Relaxed structures: I41/amd Sn(110) on Pm-3m LiTl(111)

6 cells of Sn(110) on 4 of LiTl(111), with [1-10] along [1-21]; the film is strained by +1.8% and +1.5% in the plane and −1.0% along its normal. The learned potential PET-MAD placed the film on the substrate, for up to three pairs of terminations. DFT then relaxed up to 6 Å on each side of the interface, with the rest of the substrate held and the rest of the film rigid, and the same atoms of each slab alone.

The interface (Li24Sn36Tl24), relaxed in r2SCAN+rVV10:
84
Lattice="0 8.4012 0 -9.7008 0 0 0 0 35.84" pbc="T T F"
Tl -4.857 2.798 6.785
Tl -0.006 2.798 6.785
Tl -7.282 6.999 6.785
Tl -2.431 6.999 6.785
Li -7.279 1.396 7.765
Li -2.429 1.396 7.765
Li -4.854 5.597 7.765
Li -0.004 5.597 7.765
Tl -7.281 4.197 8.538
Tl -2.43 4.197 8.538
Tl -4.855 8.397 8.538
Tl -0.005 8.397 8.538
Li -4.856 2.799 9.757
Li -0.005 2.799 9.757
Li -7.281 7 9.757
Li -2.431 7 9.757
Tl -7.28 1.399 10.591
Tl -2.43 1.399 10.591
Tl -4.855 5.6 10.591
Tl -0.004 5.6 10.591
Li -4.852 0.003 11.632
Li -0.002 0.003 11.632
Li -7.277 4.203 11.632
Li -2.427 4.203 11.632
Tl -4.831 2.83 12.738
Tl -7.272 7.008 12.71
Tl -9.681 2.831 12.76
Tl -2.415 7.035 12.778
Li -2.405 1.443 13.429
Li -0.009 5.634 13.606
Li -7.26 1.394 13.71
Li -4.845 5.607 13.688
Tl -7.303 4.204 14.512
Tl -9.697 0.028 14.584
Tl -4.819 0.016 14.555
Tl -2.396 4.242 14.614
Li -7.192 7.03 15.631
Li -4.974 2.821 15.684
Li -9.596 2.87 15.756
Li -2.434 6.978 15.815
Tl -2.417 1.446 16.164
Tl -9.621 5.697 16.486
Tl -4.815 5.549 16.594
Tl -7.31 1.331 16.712
Li -7.22 4.317 17.364
Li -4.791 0.169 17.46
Li -0.107 0.185 17.628
Li -2.239 4.31 17.694
Sn -7.097 6.958 18.551
Sn -5.16 2.792 18.655
Sn -9.218 2.924 18.782
Sn -2.328 1.766 19.13
Sn -3.561 6.621 19.096
Sn -0.569 6.398 19.406
Sn -6.361 0.626 20.625
Sn -7.892 4.768 20.739
Sn -9.428 0.536 20.851
Sn -4.85 4.642 20.947
Sn -1.787 4.263 21.062
Sn -3.424 0.17 21.353
Sn -7.085 2.57 22.946
Sn -3.955 2.6 23.044
Sn -8.643 6.762 22.96
Sn -5.572 6.812 22.975
Sn -0.514 2.465 23.055
Sn -2.024 6.63 23.059
Sn -7.941 0.461 25.038
Sn -4.708 0.461 25.038
Sn -1.474 0.461 25.038
Sn -9.558 4.661 25.038
Sn -6.324 4.661 25.038
Sn -3.091 4.661 25.038
Sn -8.751 2.564 27.137
Sn -5.517 2.564 27.137
Sn -2.283 2.564 27.137
Sn -7.134 6.764 27.137
Sn -3.9 6.764 27.137
Sn -0.666 6.764 27.137
Sn -9.523 0.446 29.09
Sn -6.29 0.446 29.09
Sn -3.056 0.446 29.09
Sn -7.907 4.647 29.09
Sn -4.673 4.647 29.09
Sn -1.439 4.647 29.09

The strained slab of I41/amd Sn(110) alone (Sn36), relaxed in r2SCAN+rVV10:
36
Lattice="0 8.4012 0 -9.7008 0 0 0 0 24" pbc="T T F"
Sn -8.034 2.161 6.918
Sn -4.801 2.161 6.916
Sn -1.566 2.162 6.917
Sn -9.651 6.364 6.918
Sn -6.418 6.362 6.917
Sn -3.183 6.361 6.917
Sn -6.398 0.25 8.825
Sn -3.164 0.25 8.824
Sn -9.631 0.25 8.826
Sn -4.782 4.45 8.824
Sn -8.016 4.451 8.825
Sn -1.548 4.45 8.825
Sn -6.58 2.398 10.983
Sn -3.347 2.398 10.982
Sn -0.114 2.397 10.984
Sn -8.198 6.598 10.983
Sn -4.964 6.598 10.982
Sn -1.731 6.598 10.983
Sn -7.928 0.461 12.992
Sn -4.694 0.461 12.992
Sn -1.461 0.461 12.992
Sn -9.545 4.661 12.992
Sn -6.311 4.661 12.992
Sn -3.078 4.661 12.992
Sn -8.737 2.564 15.091
Sn -5.504 2.564 15.091
Sn -2.27 2.564 15.091
Sn -7.12 6.764 15.091
Sn -3.887 6.764 15.091
Sn -0.653 6.764 15.091
Sn -9.51 0.446 17.044
Sn -6.276 0.446 17.044
Sn -3.043 0.446 17.044
Sn -7.893 4.647 17.044
Sn -4.66 4.647 17.044
Sn -1.426 4.647 17.044

The interface (Li24Sn36Tl24), relaxed in r2SCAN+rVV10:
84
Lattice="0 8.4012 0 -9.7008 0 0 0 0 35.84" pbc="T T F"
Li -7.288 4.195 6.589
Li -2.438 4.195 6.589
Li -4.863 8.395 6.589
Li -0.012 8.395 6.589
Tl -4.859 2.795 7.487
Tl -0.008 2.795 7.487
Tl -7.284 6.995 7.487
Tl -2.433 6.995 7.487
Li -7.282 1.395 8.395
Li -2.431 1.395 8.395
Li -4.857 5.596 8.395
Li -0.006 5.596 8.395
Tl -7.284 4.196 9.402
Tl -2.434 4.196 9.402
Tl -4.859 8.397 9.402
Tl -0.009 8.397 9.402
Li -4.858 2.797 10.441
Li -0.008 2.797 10.441
Li -7.284 6.998 10.441
Li -2.433 6.998 10.441
Tl -7.282 1.396 11.374
Tl -2.431 1.396 11.374
Tl -4.856 5.596 11.374
Tl -0.006 5.596 11.374
Li -0.019 0.005 12.317
Li -7.297 4.192 12.333
Li -2.422 4.198 12.333
Li -4.849 8.388 12.321
Tl -4.853 2.764 13.341
Tl -0.024 2.778 13.409
Tl -7.305 6.972 13.358
Tl -2.425 6.962 13.382
Li -7.289 1.394 14.331
Li -4.868 5.568 14.35
Li -0.02 5.607 14.335
Li -2.457 1.394 14.353
Tl -0.033 0.018 15.281
Tl -7.335 4.2 15.326
Tl -2.429 4.216 15.333
Tl -4.886 8.371 15.291
Li -4.865 2.834 16.241
Li -7.383 6.99 16.356
Li -2.389 6.941 16.456
Li -0.067 2.62 16.574
Tl -7.206 1.377 17.227
Tl -0.025 5.357 17.244
Tl -2.581 1.311 17.261
Tl -4.923 5.601 17.27
Sn -0.163 7.959 18.788
Sn -4.991 3.146 19.15
Sn -8.233 3.457 19.21
Sn -1.718 3.481 19.242
Sn -6.673 7.473 19.191
Sn -3.376 7.478 19.279
Sn -1.392 5.84 21.049
Sn -9.66 1.52 21.117
Sn -6.438 1.321 21.177
Sn -3.174 1.389 21.181
Sn -4.785 5.459 21.163
Sn -7.995 5.664 21.185
Sn -6.719 3.668 23.203
Sn -3.454 3.662 23.232
Sn -0.274 3.662 23.218
Sn -5.057 7.849 23.212
Sn -8.313 7.863 23.23
Sn -1.857 7.835 23.254
Sn -7.858 1.665 25.238
Sn -4.624 1.665 25.238
Sn -1.391 1.665 25.238
Sn -9.475 5.865 25.238
Sn -6.241 5.865 25.238
Sn -3.007 5.865 25.238
Sn -8.667 3.768 27.337
Sn -5.434 3.768 27.337
Sn -2.2 3.768 27.337
Sn -7.05 7.968 27.337
Sn -3.817 7.968 27.337
Sn -0.583 7.968 27.337
Sn -9.44 1.651 29.29
Sn -6.206 1.651 29.29
Sn -2.973 1.651 29.29
Sn -7.823 5.851 29.29
Sn -4.589 5.851 29.29
Sn -1.356 5.851 29.29
